Relaxed point defects in Ba3Sr6Mg6Cu6P8As4 (C2/m)

Each is one defect in a periodic cell, named by the atoms that it adds and removes. Nearby atoms may have rearranged, and its site needn't be the most stable one. Unless it was free, the lattice is the bulk crystal's, which may come from another functional.

One interstitial As atom (As13Ba9Cu18Mg18P24Sr18, charge -2, atomic moments summing to 0.5 μB), loosely relaxed in r2SCAN:
100
Lattice="-11.0586 -6.3884 -0.0041 -11.0586 6.3884 -0.0041 -0.0059 0 -16.1993" pbc="T T T"
As -14.746 0.005 -16.194
Mg -9.821 -4.297 -15.254
Mg -2.492 0.003 -15.255
Mg -9.817 4.296 -15.256
Mg -6.119 -2.1 -15.232
Mg -13.506 -2.026 -15.174
Mg -17.225 -0.013 -15.238
Mg -9.827 -0.003 -15.212
Mg -13.482 2.036 -15.196
Mg -6.128 2.078 -15.222
P -19.636 0 -14.488
P -4.878 -0.011 -14.461
As -12.314 -4.22 -14.434
As -8.602 -2.173 -14.42
As -8.611 2.167 -14.419
As -12.31 4.227 -14.438
As -16.043 2.23 -14.254
As -16.066 -2.262 -14.233
P -12.078 0.002 -14.227
Sr -11.035 -2.11 -12.367
Sr -3.694 -2.103 -12.372
Ba -22.088 -0.001 -12.395
Ba -14.707 -0.015 -12.404
Ba -7.334 0.001 -12.381
Sr -18.451 2.11 -12.378
Sr -11.034 2.112 -12.367
Sr -3.701 2.098 -12.371
Sr -7.396 4.265 -12.37
Cu -12.296 -4.223 -10.251
Cu -15.981 -2.171 -10.258
Cu -15.981 2.164 -10.26
P -9.792 -4.218 -10.23
P -13.479 -2.178 -10.22
Cu -8.6 -2.162 -10.225
P -6.112 -2.166 -10.188
Cu -19.604 -0.005 -10.233
P -17.234 -0.005 -10.226
Cu -12.229 0 -10.24
P -9.846 -0.003 -10.186
Cu -4.871 -0.004 -10.211
P -2.494 -0.003 -10.238
P -13.477 2.169 -10.225
Cu -8.602 2.156 -10.22
P -6.112 2.157 -10.182
Cu -12.295 4.22 -10.248
P -9.793 4.214 -10.227
Sr -14.746 -4.244 -8.092
Sr -18.426 -2.13 -8.095
Sr -11.07 -2.131 -8.092
Ba -14.747 -0.002 -8.094
Ba -7.371 -0.002 -8.071
Ba -0.004 0.001 -8.106
Sr -18.426 2.125 -8.095
Sr -11.068 2.129 -8.091
Sr -14.746 4.243 -8.093
P -12.322 -4.225 -5.99
Cu -9.836 -4.23 -5.951
P -16.016 -2.171 -5.964
P -8.643 -2.174 -5.952
P -19.648 0.001 -5.997
Cu -17.265 -0.003 -5.956
P -12.259 0.001 -5.961
Cu -9.889 -0.002 -5.955
Cu -2.505 0.003 -5.962
P -16.016 2.174 -5.968
P -8.642 2.173 -5.954
P -12.323 4.231 -6
Cu -9.833 4.232 -5.953
Cu -13.51 -2.166 -5.925
Cu -6.143 -2.172 -5.941
P -4.883 0.002 -5.94
Cu -13.51 2.168 -5.93
Cu -6.143 2.169 -5.942
Sr -18.454 -2.112 -3.817
Sr -11.044 -2.114 -3.806
Sr -3.678 -2.097 -3.811
Ba -14.793 0.008 -3.783
Ba -7.402 0.002 -3.793
Ba -0.044 0 -3.794
Sr -18.457 2.105 -3.818
Sr -11.037 2.121 -3.814
Sr -3.685 2.103 -3.804
P -17.414 -0.003 -1.951
As -13.427 2.262 -1.962
As -13.45 -2.231 -1.929
As -9.833 -4.216 -1.76
As -9.823 4.22 -1.76
As -6.121 -2.168 -1.747
P -9.854 -0.002 -1.698
P -2.5 0.01 -1.713
As -6.125 2.16 -1.743
Mg -16.009 -2.037 -0.982
Mg -19.667 0.002 -0.973
Mg -12.267 0.016 -0.955
Mg -15.985 2.029 -1.015
Mg -12.307 4.308 -0.96
Mg -12.315 -4.29 -0.949
Mg -8.614 -2.094 -0.924
Mg -4.885 -0.003 -0.92
Mg -8.617 2.091 -0.923

One interstitial Ba atom (As12Ba10Cu18Mg18P24Sr18, charge +2), relaxed in r2SCAN:
100
Lattice="-11.0586 -6.3884 -0.0041 -11.0586 6.3884 -0.0041 -0.0059 0 -16.1993" pbc="T T T"
Mg -13.416 -2.095 -15.252
Mg -6.15 -2.094 -15.254
Mg -9.91 -0.076 -15.251
Mg -2.489 0.014 -15.254
Mg -13.494 2.069 -15.259
Mg -9.86 -4.231 -15.247
Mg -17.128 0.266 -15.156
Mg -5.974 1.855 -15.146
Mg -10.116 4.312 -15.148
As -15.919 -2.155 -14.456
P -12.269 0 -14.472
P -19.668 0.052 -14.509
As -12.308 -4.248 -14.429
As -8.613 -2.152 -14.431
P -4.833 -0.112 -14.403
As -8.67 2.094 -14.449
As -15.929 2.258 -14.369
As -12.44 4.233 -14.366
Sr -11.067 -2.114 -12.367
Sr -11.094 2.091 -12.355
Ba -11.047 -6.376 -12.34
Sr -7.39 -4.247 -12.349
Sr -18.435 -2.12 -12.288
Sr -3.701 -2.107 -12.298
Ba -14.7 0.007 -12.348
Ba -7.356 -0.023 -12.342
Sr -3.662 2.101 -12.345
Cu -15.971 -2.173 -10.257
P -17.24 -0.004 -10.266
Cu -8.622 2.151 -10.254
P -6.109 2.17 -10.257
P -9.794 4.208 -10.256
Cu -12.29 -4.22 -10.24
P -9.796 -4.214 -10.242
P -13.481 -2.179 -10.242
Cu -8.618 -2.163 -10.237
P -6.116 -2.177 -10.224
Cu -19.611 0.011 -10.244
Cu -12.239 -0.012 -10.225
P -9.871 -0.007 -10.246
Cu -4.868 0.011 -10.222
P -2.492 0.001 -10.226
Cu -15.989 2.157 -10.245
P -13.48 2.165 -10.227
Cu -12.292 4.218 -10.243
Sr -14.743 -4.257 -8.104
Sr -7.374 -4.253 -8.103
Sr -11.062 -2.134 -8.103
Ba -14.754 -0.005 -8.106
Ba -7.375 0.007 -8.103
Sr -11.064 2.133 -8.106
Sr -14.748 4.255 -8.106
Sr -7.376 4.254 -8.102
Ba -11.054 6.385 -8.103
P -12.327 -4.216 -5.983
Cu -9.818 -4.228 -5.964
P -16.015 -2.174 -5.953
Cu -13.517 -2.168 -5.966
P -8.634 -2.17 -5.981
Cu -6.132 -2.158 -5.968
Cu -17.256 0.014 -5.968
P -12.258 0.009 -5.98
Cu -9.882 0.015 -5.985
P -4.879 0 -5.96
Cu -2.511 -0.008 -5.981
P -16.013 2.18 -5.968
Cu -13.519 2.172 -5.971
Cu -6.128 2.155 -5.952
P -12.329 4.217 -5.967
Cu -9.837 4.222 -5.952
P -19.627 0.004 -5.946
P -8.641 2.178 -5.949
Sr -7.361 -4.244 -3.857
Sr -18.43 -2.119 -3.924
Sr -11.048 -2.105 -3.908
Ba -14.76 0.014 -3.87
Ba -7.395 -0.02 -3.864
Ba -0.05 0.008 -3.856
Sr -11.087 2.103 -3.862
Sr -3.657 2.091 -3.851
Sr -3.682 -2.113 -3.838
As -9.88 -4.129 -1.841
As -13.368 -2.155 -1.844
As -6.137 -2.152 -1.775
P -9.916 -0.109 -1.803
As -13.5 2.142 -1.782
As -6.08 2.093 -1.755
As -9.887 4.236 -1.753
P -2.481 0.002 -1.733
P -17.198 0.051 -1.704
Mg -15.691 -2.08 -1.062
Mg -19.735 0.268 -1.058
Mg -8.776 1.857 -1.059
Mg -12.314 -4.319 -0.951
Mg -8.6 -2.093 -0.952
Mg -4.84 -0.078 -0.954
Mg -12.261 0.014 -0.952
Mg -15.948 2.158 -0.963
Mg -12.392 4.294 -0.959
Ba -7.372 4.24 -0.002

One interstitial Sr atom (As12Ba9Cu18Mg18P24Sr19, charge +2), relaxed in r2SCAN:
100
Lattice="-11.0586 -6.3884 -0.0041 -11.0586 6.3884 -0.0041 -0.0059 0 -16.1993" pbc="T T T"
Sr -7.377 4.246 -16.187
Mg -9.849 -4.251 -15.235
Mg -13.439 -2.092 -15.239
Mg -6.147 -2.095 -15.239
Mg -9.897 -0.057 -15.239
Mg -2.491 0.013 -15.24
Mg -17.139 0.239 -15.153
Mg -13.494 2.072 -15.242
Mg -5.992 1.879 -15.144
Mg -10.088 4.305 -15.147
As -15.978 -2.147 -14.471
P -19.648 -0.003 -14.528
P -12.265 -0.001 -14.455
As -8.633 2.14 -14.469
As -12.309 -4.243 -14.414
As -8.616 -2.155 -14.415
P -4.842 -0.097 -14.397
As -15.937 2.245 -14.361
As -12.423 4.235 -14.358
Sr -11.066 -2.114 -12.356
Ba -11.043 -6.376 -12.328
Sr -7.384 -4.251 -12.336
Sr -18.436 -2.117 -12.295
Sr -3.7 -2.107 -12.292
Ba -14.706 0.004 -12.339
Ba -7.357 -0.015 -12.332
Sr -11.086 2.097 -12.347
Sr -3.671 2.104 -12.338
P -17.24 -0.002 -10.251
Cu -12.291 -4.22 -10.227
P -9.794 -4.213 -10.231
Cu -15.972 -2.171 -10.244
P -13.482 -2.178 -10.233
Cu -8.616 -2.16 -10.225
P -6.115 -2.174 -10.214
Cu -19.61 0.012 -10.228
Cu -12.239 -0.009 -10.215
P -9.87 -0.004 -10.237
Cu -4.867 0.014 -10.21
P -2.491 0.002 -10.218
Cu -15.988 2.158 -10.231
P -13.48 2.166 -10.218
Cu -8.622 2.155 -10.241
P -6.109 2.173 -10.243
Cu -12.292 4.219 -10.231
P -9.794 4.21 -10.243
Sr -14.742 -4.256 -8.089
Sr -7.374 -4.25 -8.088
Sr -11.062 -2.132 -8.088
Ba -14.753 -0.002 -8.091
Ba -7.376 0.007 -8.088
Sr -11.065 2.133 -8.091
Sr -14.748 4.257 -8.09
Sr -7.375 4.256 -8.089
Ba -11.056 6.386 -8.089
P -12.328 -4.216 -5.961
P -8.636 -2.168 -5.96
Cu -17.256 0.015 -5.955
P -12.259 0.01 -5.957
Cu -9.882 0.017 -5.96
Cu -2.511 -0.004 -5.956
Cu -13.518 2.173 -5.951
Cu -9.821 -4.227 -5.948
P -16.015 -2.172 -5.936
Cu -13.518 -2.167 -5.949
Cu -6.136 -2.157 -5.948
P -19.626 0.005 -5.933
P -4.88 0.004 -5.938
P -16.014 2.182 -5.947
P -8.64 2.18 -5.933
Cu -6.13 2.16 -5.942
P -12.328 4.217 -5.946
Cu -9.835 4.223 -5.943
Sr -18.43 -2.115 -3.889
Sr -11.049 -2.105 -3.883
Sr -7.366 -4.25 -3.838
Sr -3.683 -2.114 -3.818
Ba -14.764 0.014 -3.849
Ba -7.393 -0.014 -3.844
Ba -0.042 0.003 -3.836
Sr -11.079 2.107 -3.838
Sr -3.664 2.099 -3.828
As -9.873 -4.142 -1.817
As -13.384 -2.153 -1.82
As -6.133 -2.154 -1.76
P -9.907 -0.094 -1.779
As -13.5 2.145 -1.765
P -17.221 -0.003 -1.656
P -2.483 0.001 -1.718
As -6.115 2.14 -1.706
As -9.83 4.241 -1.708
Mg -15.719 -2.084 -1.032
Mg -19.731 0.239 -1.031
Mg -8.755 1.88 -1.031
Mg -12.314 -4.316 -0.935
Mg -8.602 -2.093 -0.937
Mg -4.852 -0.058 -0.935
Mg -12.257 0.014 -0.934
Mg -15.959 2.137 -0.943
Mg -12.369 4.295 -0.94

One interstitial Mg atom (As12Ba9Cu18Mg19P24Sr18, charge +2), relaxed in r2SCAN:
100
Lattice="-11.0586 -6.3884 -0.0041 -11.0586 6.3884 -0.0041 -0.0059 0 -16.1993" pbc="T T T"
Mg -7.382 4.24 -16.188
Mg -9.833 -4.283 -15.252
Mg -13.469 -2.089 -15.253
Mg -9.877 -0.032 -15.259
Mg -6.14 -2.095 -15.236
Mg -2.494 0.009 -15.234
Mg -17.168 0.159 -15.194
Mg -6.034 1.946 -15.18
Mg -13.496 2.078 -15.24
Mg -10.009 4.296 -15.19
P -19.61 -0.087 -14.554
As -16.06 -2.143 -14.49
P -12.256 0 -14.462
As -8.578 2.211 -14.499
As -12.309 -4.237 -14.419
As -8.619 -2.161 -14.42
P -4.866 -0.055 -14.42
As -15.962 2.201 -14.384
As -12.372 4.234 -14.381
Sr -11.065 -2.115 -12.369
Ba -14.713 -0.004 -12.35
Sr -11.085 2.107 -12.353
Ba -11.047 -6.379 -12.342
Sr -7.369 -4.254 -12.339
Sr -18.437 -2.111 -12.33
Sr -3.696 -2.103 -12.327
Ba -7.353 -0.008 -12.341
Sr -3.676 2.094 -12.346
Cu -15.975 -2.172 -10.251
P -17.236 -0.002 -10.253
Cu -12.293 -4.223 -10.242
P -9.793 -4.216 -10.241
P -13.483 -2.177 -10.244
Cu -8.613 -2.161 -10.24
P -6.113 -2.171 -10.227
Cu -19.606 0.008 -10.236
Cu -12.24 -0.005 -10.229
P -9.868 -0.001 -10.248
Cu -4.864 0.009 -10.223
P -2.488 0 -10.229
Cu -15.981 2.163 -10.245
P -13.482 2.165 -10.232
Cu -8.618 2.161 -10.248
P -6.108 2.171 -10.248
Cu -12.294 4.221 -10.245
P -9.795 4.212 -10.248
Sr -14.742 -4.257 -8.092
Sr -7.371 -4.248 -8.091
Sr -11.063 -2.132 -8.096
Sr -3.688 -2.13 -8.086
Ba -14.751 0.001 -8.096
Ba -7.371 0.005 -8.094
Sr -11.066 2.134 -8.094
Sr -7.374 4.256 -8.094
Ba -11.063 6.385 -8.094
P -12.327 -4.215 -5.951
Cu -17.26 0.01 -5.954
Cu -9.883 0.008 -5.953
Cu -2.511 0.002 -5.951
Cu -9.826 -4.222 -5.944
P -16.015 -2.168 -5.934
Cu -13.515 -2.164 -5.944
P -8.636 -2.164 -5.95
Cu -6.137 -2.157 -5.944
P -19.629 0.005 -5.933
P -12.26 0.008 -5.949
P -4.882 0.009 -5.931
P -16.015 2.181 -5.943
Cu -13.515 2.171 -5.948
P -8.64 2.181 -5.934
Cu -6.136 2.169 -5.942
P -12.326 4.219 -5.938
Cu -9.83 4.224 -5.943
Sr -18.429 -2.112 -3.854
Sr -11.053 -2.107 -3.852
Sr -7.373 -4.25 -3.838
Sr -3.685 -2.11 -3.809
Ba -14.769 0.021 -3.841
Ba -7.383 -0.001 -3.833
Ba -0.044 -0.006 -3.829
Sr -11.075 2.102 -3.834
Sr -3.671 2.104 -3.825
As -9.848 -4.184 -1.799
As -13.436 -2.152 -1.801
As -6.13 -2.158 -1.757
P -9.885 -0.056 -1.761
As -13.498 2.152 -1.761
P -2.491 0.003 -1.712
As -6.173 2.216 -1.678
As -9.748 4.244 -1.692
P -17.26 -0.081 -1.635
Mg -15.801 -2.087 -0.99
Mg -19.703 0.159 -0.994
Mg -8.713 1.943 -0.997
Mg -12.312 -4.308 -0.938
Mg -8.608 -2.095 -0.942
Mg -12.255 0.009 -0.94
Mg -4.873 -0.027 -0.92
Mg -15.976 2.107 -0.931
Mg -12.338 4.3 -0.927

P in place of one Ba atom (As12Ba8Cu18Mg18P25Sr18, charge -1), relaxed in r2SCAN:
99
Lattice="-11.0586 -6.3884 -0.0041 -11.0586 6.3884 -0.0041 -0.0059 0 -16.1993" pbc="T T T"
Mg -13.502 -2.094 -15.255
Mg -6.137 -2.113 -15.272
Mg -17.265 -0.023 -15.259
Mg -9.878 -0.003 -15.262
Mg -13.502 2.082 -15.265
Mg -6.133 2.085 -15.262
Mg -9.831 -4.312 -15.242
Mg -2.506 -0.005 -15.249
Mg -9.834 4.301 -15.241
P -12.27 -0.004 -14.459
P -4.907 -0.016 -14.477
As -12.319 -4.245 -14.421
As -15.996 -2.157 -14.423
As -8.624 -2.163 -14.442
P -19.664 -0.008 -14.445
As -16.003 2.113 -14.444
As -8.626 2.153 -14.436
As -12.319 4.238 -14.425
Sr -14.807 4.188 -12.476
Sr -18.458 -2.095 -12.399
Sr -11.052 -2.126 -12.39
Ba -7.381 -0.007 -12.419
Sr -18.455 2.075 -12.402
Sr -11.066 2.144 -12.399
Sr -3.714 2.124 -12.414
Ba -14.717 -0.027 -12.345
Ba -0.047 0.021 -12.252
P -2.844 -0.187 -10.484
P -9.693 -4.169 -10.293
Cu -8.595 -2.154 -10.284
P -6.158 -2.182 -10.262
P -9.86 -0.002 -10.263
Cu -8.629 2.16 -10.276
P -9.746 4.188 -10.29
Cu -16.024 -2.205 -10.208
P -13.437 -2.242 -10.218
Cu -19.699 -0.008 -10.19
P -17.229 -0.019 -10.221
Cu -12.213 0.048 -10.215
Cu -5.076 -0.027 -10.224
P -6.143 2.146 -10.247
Cu -16.011 2.177 -10.215
P -13.458 2.204 -10.223
Cu -12.223 4.293 -10.087
Cu -12.051 -4.142 -10.011
P -1.278 0.11 -9.02
Ba -14.721 -0.014 -8.076
Ba -7.436 -0.004 -8.081
Sr -3.625 2.015 -8.058
Sr -18.478 2.094 -8.09
Sr -11.029 2.229 -8.066
Sr -7.423 4.286 -8.081
Sr -11.005 -2.162 -8.04
Sr -3.642 -2.038 -8.031
Cu -1.525 0.004 -6.743
Cu -9.789 -4.286 -5.961
P -16.005 -2.195 -5.976
Cu -17.243 -0.011 -5.959
Cu -9.872 0.017 -5.95
P -5.021 -0.001 -5.968
Cu -6.134 2.142 -5.953
P -16.004 2.188 -5.975
Cu -13.455 2.184 -5.951
P -8.644 2.194 -5.95
Cu -9.789 4.286 -5.958
P -12.209 -4.167 -5.878
Cu -13.452 -2.187 -5.949
P -8.639 -2.186 -5.941
Cu -6.147 -2.156 -5.948
P -19.604 0.001 -5.902
P -12.246 0.01 -5.929
P -12.218 4.182 -5.883
Sr -3.641 -2.037 -3.886
Sr -3.638 2.03 -3.885
Sr -18.429 -2.108 -3.81
Sr -11.039 -2.127 -3.786
Ba -14.782 -0.004 -3.83
Ba -7.42 0.003 -3.808
Ba -0.041 0.004 -3.843
Sr -18.433 2.092 -3.81
Sr -11.043 2.129 -3.791
As -9.819 -4.246 -1.75
As -13.507 -2.158 -1.772
As -6.123 -2.163 -1.782
As -13.51 2.149 -1.778
As -6.122 2.144 -1.776
As -9.817 4.238 -1.751
P -17.234 -0.014 -1.717
P -9.862 -0.002 -1.716
P -2.487 -0.004 -1.726
Mg -15.988 -2.104 -0.953
Mg -4.881 -0.011 -0.95
Mg -15.994 2.077 -0.961
Mg -12.313 4.294 -0.951
Mg -12.313 -4.303 -0.949
Mg -8.621 -2.101 -0.944
Mg -19.634 -0.004 -0.932
Mg -12.261 -0.003 -0.944
Mg -8.619 2.094 -0.941

P in place of one Ba atom (As12Ba8Cu18Mg18P25Sr18, charge -3), relaxed in r2SCAN:
99
Lattice="-11.0586 -6.3884 -0.0041 -11.0586 6.3884 -0.0041 -0.0059 0 -16.1993" pbc="T T T"
Mg -9.819 -4.307 -15.253
Mg -13.486 -2.089 -15.257
Mg -6.127 -2.101 -15.263
Mg -17.246 -0.003 -15.268
Mg -9.87 -0.002 -15.253
Mg -13.485 2.083 -15.257
Mg -6.128 2.095 -15.262
Mg -9.819 4.302 -15.25
Mg -2.496 -0.003 -15.25
P -19.641 -0.002 -14.48
P -12.257 -0.004 -14.459
P -4.901 -0.004 -14.479
As -12.304 -4.244 -14.442
As -8.618 -2.159 -14.446
As -15.984 -2.14 -14.441
As -15.984 2.133 -14.44
As -8.618 2.154 -14.446
As -12.304 4.238 -14.442
Sr -14.757 -4.239 -12.408
Sr -18.442 -2.092 -12.382
Ba -7.387 0 -12.388
Sr -18.442 2.086 -12.384
Sr -14.752 4.236 -12.411
Sr -11.073 -2.179 -12.323
Ba -14.693 -0.009 -12.326
Sr -11.073 2.175 -12.323
Ba -11.07 6.381 -12.273
P -2.718 -0.009 -10.547
P -9.728 -4.21 -10.328
Cu -8.598 -2.18 -10.277
P -6.14 -2.173 -10.275
Cu -5.008 -0.004 -10.274
Cu -8.598 2.171 -10.277
P -6.141 2.162 -10.269
P -9.731 4.198 -10.336
Cu -15.982 -2.188 -10.218
P -13.454 -2.234 -10.224
Cu -19.646 -0.003 -10.228
P -17.221 -0.007 -10.232
Cu -12.208 -0.009 -10.194
P -9.864 -0.008 -10.247
Cu -15.981 2.181 -10.221
P -13.452 2.217 -10.222
Cu -12.16 -4.383 -9.995
Cu -12.148 4.364 -9.994
P -1.431 0 -8.708
Sr -11.055 -2.27 -8.087
Sr -3.613 -2.069 -8.126
Ba -14.728 -0.007 -8.086
Ba -7.393 -0.001 -8.104
Sr -18.494 2.089 -8.105
Sr -3.615 2.061 -8.12
Sr -11.052 2.253 -8.083
Sr -7.439 4.291 -8.101
Cu -2.212 -0.01 -6.345
Cu -9.837 -4.279 -5.96
P -15.999 -2.177 -5.964
P -8.623 -2.189 -5.966
Cu -6.115 -2.162 -5.983
Cu -17.259 -0.006 -5.962
P -12.24 -0.002 -5.954
Cu -9.883 -0.009 -5.994
P -4.869 -0.004 -5.991
P -15.998 2.174 -5.969
P -8.624 2.185 -5.966
Cu -6.117 2.158 -5.984
Cu -9.837 4.272 -5.961
Cu -13.487 -2.171 -5.942
P -19.618 -0.001 -5.912
Cu -13.49 2.166 -5.944
P -12.286 -4.161 -5.803
P -12.286 4.156 -5.804
Sr -3.628 -2.053 -3.892
Ba -14.759 0 -3.854
Ba -7.382 0.004 -3.865
Ba -0.037 -0.006 -3.893
Sr -3.631 2.043 -3.895
Sr -18.429 -2.11 -3.847
Sr -11.04 -2.123 -3.825
Sr -18.427 2.101 -3.848
Sr -11.038 2.116 -3.827
As -9.807 -4.243 -1.769
As -6.118 -2.154 -1.784
As -13.496 -2.149 -1.769
As -13.496 2.144 -1.768
As -6.118 2.149 -1.783
As -9.806 4.239 -1.767
P -17.22 -0.002 -1.733
P -9.842 -0.002 -1.729
P -2.477 -0.002 -1.717
Mg -12.301 -4.3 -0.959
Mg -15.979 -2.095 -0.964
Mg -8.612 -2.098 -0.952
Mg -19.622 -0.002 -0.954
Mg -4.872 -0.002 -0.955
Mg -15.979 2.089 -0.963
Mg -8.611 2.093 -0.952
Mg -12.3 4.295 -0.958
Mg -12.241 -0.003 -0.943

P in place of one Ba atom (As12Ba8Cu18Mg18P25Sr18, charge -2, atomic moments summing to 0.6 μB), relaxed in r2SCAN:
99
Lattice="-11.0586 -6.3884 -0.0041 -11.0586 6.3884 -0.0041 -0.0059 0 -16.1993" pbc="T T T"
Mg -13.501 -2.093 -15.255
Mg -6.138 -2.113 -15.272
Mg -17.264 -0.022 -15.261
Mg -9.879 -0.003 -15.26
Mg -13.501 2.082 -15.265
Mg -6.134 2.085 -15.261
Mg -9.831 -4.312 -15.241
Mg -2.504 -0.004 -15.249
Mg -9.834 4.302 -15.241
P -12.27 -0.004 -14.46
P -4.907 -0.016 -14.476
As -12.318 -4.245 -14.42
As -15.995 -2.155 -14.425
As -8.626 -2.162 -14.443
P -19.66 -0.008 -14.449
As -16.002 2.113 -14.446
As -8.627 2.153 -14.438
As -12.319 4.238 -14.423
Sr -14.809 4.184 -12.457
Sr -18.454 -2.098 -12.376
Sr -11.052 -2.132 -12.357
Ba -7.394 -0.008 -12.401
Sr -18.45 2.082 -12.384
Sr -11.066 2.145 -12.364
Sr -3.718 2.131 -12.396
Ba -14.714 -0.025 -12.324
Ba -11.097 -6.364 -12.229
P -2.83 -0.179 -10.497
P -9.692 -4.169 -10.31
Cu -8.587 -2.153 -10.281
P -6.157 -2.181 -10.264
P -9.868 0.001 -10.255
P -6.142 2.147 -10.252
Cu -8.621 2.161 -10.271
P -9.748 4.194 -10.302
Cu -16.009 -2.205 -10.202
P -13.442 -2.247 -10.217
Cu -19.671 -0.005 -10.198
P -17.225 -0.014 -10.223
Cu -12.217 0.034 -10.202
Cu -5.07 -0.03 -10.233
Cu -15.996 2.183 -10.207
P -13.459 2.206 -10.214
Cu -12.213 4.301 -10.074
Cu -12.042 -4.159 -9.998
P -1.313 0.112 -8.973
Ba -14.729 -0.013 -8.078
Ba -7.424 -0.004 -8.079
Sr -3.618 2.022 -8.06
Sr -18.483 2.098 -8.09
Sr -11.029 2.227 -8.068
Sr -7.429 4.284 -8.082
Sr -11.005 -2.171 -8.037
Sr -3.63 -2.033 -8.032
Cu -1.569 -0.002 -6.686
Cu -9.805 -4.29 -5.966
P -15.997 -2.196 -5.971
Cu -13.468 -2.185 -5.955
Cu -6.157 -2.159 -5.956
Cu -17.248 -0.01 -5.961
Cu -9.881 0.02 -5.958
P -5.006 -0.001 -5.965
Cu -6.15 2.15 -5.962
P -15.998 2.188 -5.973
Cu -13.469 2.176 -5.957
P -8.639 2.201 -5.957
Cu -9.809 4.291 -5.965
P -12.22 -4.172 -5.862
P -8.633 -2.193 -5.948
P -19.604 0 -5.906
P -12.243 0.006 -5.941
P -12.231 4.177 -5.864
Sr -3.651 -2.042 -3.915
Ba -14.771 -0.005 -3.853
Ba -0.009 0 -3.852
Sr -3.648 2.03 -3.919
Sr -18.432 -2.112 -3.834
Sr -11.034 -2.128 -3.814
Ba -7.418 0.003 -3.835
Sr -18.434 2.097 -3.836
Sr -11.038 2.129 -3.816
As -9.817 -4.244 -1.752
As -13.505 -2.159 -1.775
As -6.124 -2.161 -1.783
As -6.123 2.143 -1.776
As -13.508 2.15 -1.78
As -9.816 4.237 -1.753
P -17.233 -0.014 -1.722
P -9.862 -0.002 -1.719
P -2.486 -0.005 -1.729
Mg -12.313 -4.303 -0.951
Mg -15.986 -2.105 -0.96
Mg -4.88 -0.01 -0.954
Mg -15.991 2.079 -0.966
Mg -12.312 4.293 -0.952
Mg -8.62 -2.098 -0.947
Mg -19.634 -0.004 -0.937
Mg -12.261 -0.004 -0.949
Mg -8.619 2.092 -0.945

P in place of one Sr atom (As12Ba9Cu18Mg18P25Sr17, charge +1), relaxed in r2SCAN:
99
Lattice="-11.0586 -6.3884 -0.0041 -11.0586 6.3884 -0.0041 -0.0059 0 -16.1993" pbc="T T T"
Mg -9.819 -4.289 -15.261
Mg -13.503 -2.086 -15.255
Mg -6.086 -2.108 -15.277
Mg -17.243 -0.003 -15.272
Mg -9.859 -0.004 -15.277
Mg -2.496 0.004 -15.276
Mg -13.487 2.077 -15.272
Mg -6.132 2.092 -15.275
Mg -9.832 4.296 -15.284
As -8.579 -2.154 -14.462
P -19.649 0.004 -14.481
P -12.256 -0.004 -14.468
P -4.885 0.001 -14.482
As -8.622 2.153 -14.454
As -12.315 -4.228 -14.415
As -15.999 -2.149 -14.414
As -15.958 2.116 -14.423
As -12.316 4.238 -14.444
Sr -10.98 -2.092 -12.49
Sr -18.383 2.133 -12.494
Sr -11.064 2.126 -12.458
Sr -3.758 2.089 -12.462
Sr -7.464 4.294 -12.521
Sr -3.703 -2.132 -12.43
Ba -7.326 -0.007 -12.432
Ba -0.014 -0.004 -12.422
Ba -14.674 -0.07 -12.343
P -9.586 -4.195 -10.434
P -9.787 0.128 -10.382
Cu -16.541 -2.102 -10.254
Cu -8.704 -2.048 -10.26
P -2.591 -0.095 -10.279
Cu -19.632 -0.011 -10.252
Cu -12.125 0.112 -10.253
Cu -8.625 2.201 -10.306
Cu -12.682 -4.451 -10.199
P -6.106 -2.157 -10.224
Cu -4.934 -0.01 -10.208
P -17.267 0.059 -10.247
P -6.129 2.144 -10.225
Cu -16.006 2.174 -10.233
P -13.469 2.157 -10.225
Cu -12.314 4.22 -10.247
P -9.811 4.255 -10.248
P -12.948 -2.155 -10.149
P -11.142 -3.127 -9.138
Ba -11.089 -6.268 -8.09
Ba -14.672 -0.102 -8.085
Ba -7.48 -0.031 -8.06
Sr -11.058 2.108 -8.082
Sr -14.761 4.249 -8.06
Sr -14.748 -4.166 -7.999
Sr -7.406 -4.193 -8.049
Sr -7.506 4.258 -8.019
P -16.187 -2.149 -5.988
Cu -12.949 -2.106 -6.026
Cu -9.895 -0.091 -5.951
P -19.673 0.034 -5.964
Cu -17.269 0.009 -5.979
P -4.915 0.022 -5.965
P -16.028 2.152 -5.977
P -12.355 4.245 -5.962
Cu -9.836 -4.169 -5.939
Cu -6.126 -2.162 -5.898
Cu -2.507 0.029 -5.924
P -12.234 0.08 -5.878
Cu -13.471 2.156 -5.933
P -8.692 2.166 -5.941
Cu -6.165 2.158 -5.943
Cu -9.848 4.231 -5.939
P -12.341 -4.272 -5.784
P -8.613 -2.172 -5.832
Sr -14.738 -4.221 -3.8
Sr -18.46 -2.103 -3.772
Sr -3.676 -2.106 -3.775
Ba -14.765 -0.061 -3.846
Ba -7.406 0.015 -3.79
Ba -0.025 0.008 -3.775
Sr -18.438 2.113 -3.775
Sr -11.048 2.094 -3.765
Sr -11 -2.115 -3.718
As -6.107 -2.156 -1.767
As -13.504 2.134 -1.784
As -6.126 2.166 -1.768
As -9.826 4.237 -1.766
As -9.812 -4.241 -1.742
As -13.502 -2.147 -1.746
P -17.23 -0.007 -1.73
P -9.845 0 -1.71
P -2.487 0.007 -1.725
Mg -4.878 0.011 -0.951
Mg -15.98 2.072 -0.961
Mg -12.325 4.293 -0.957
Mg -12.31 -4.294 -0.942
Mg -15.99 -2.086 -0.941
Mg -8.594 -2.095 -0.946
Mg -19.626 0 -0.941
Mg -12.246 -0.003 -0.939
Mg -8.617 2.097 -0.949
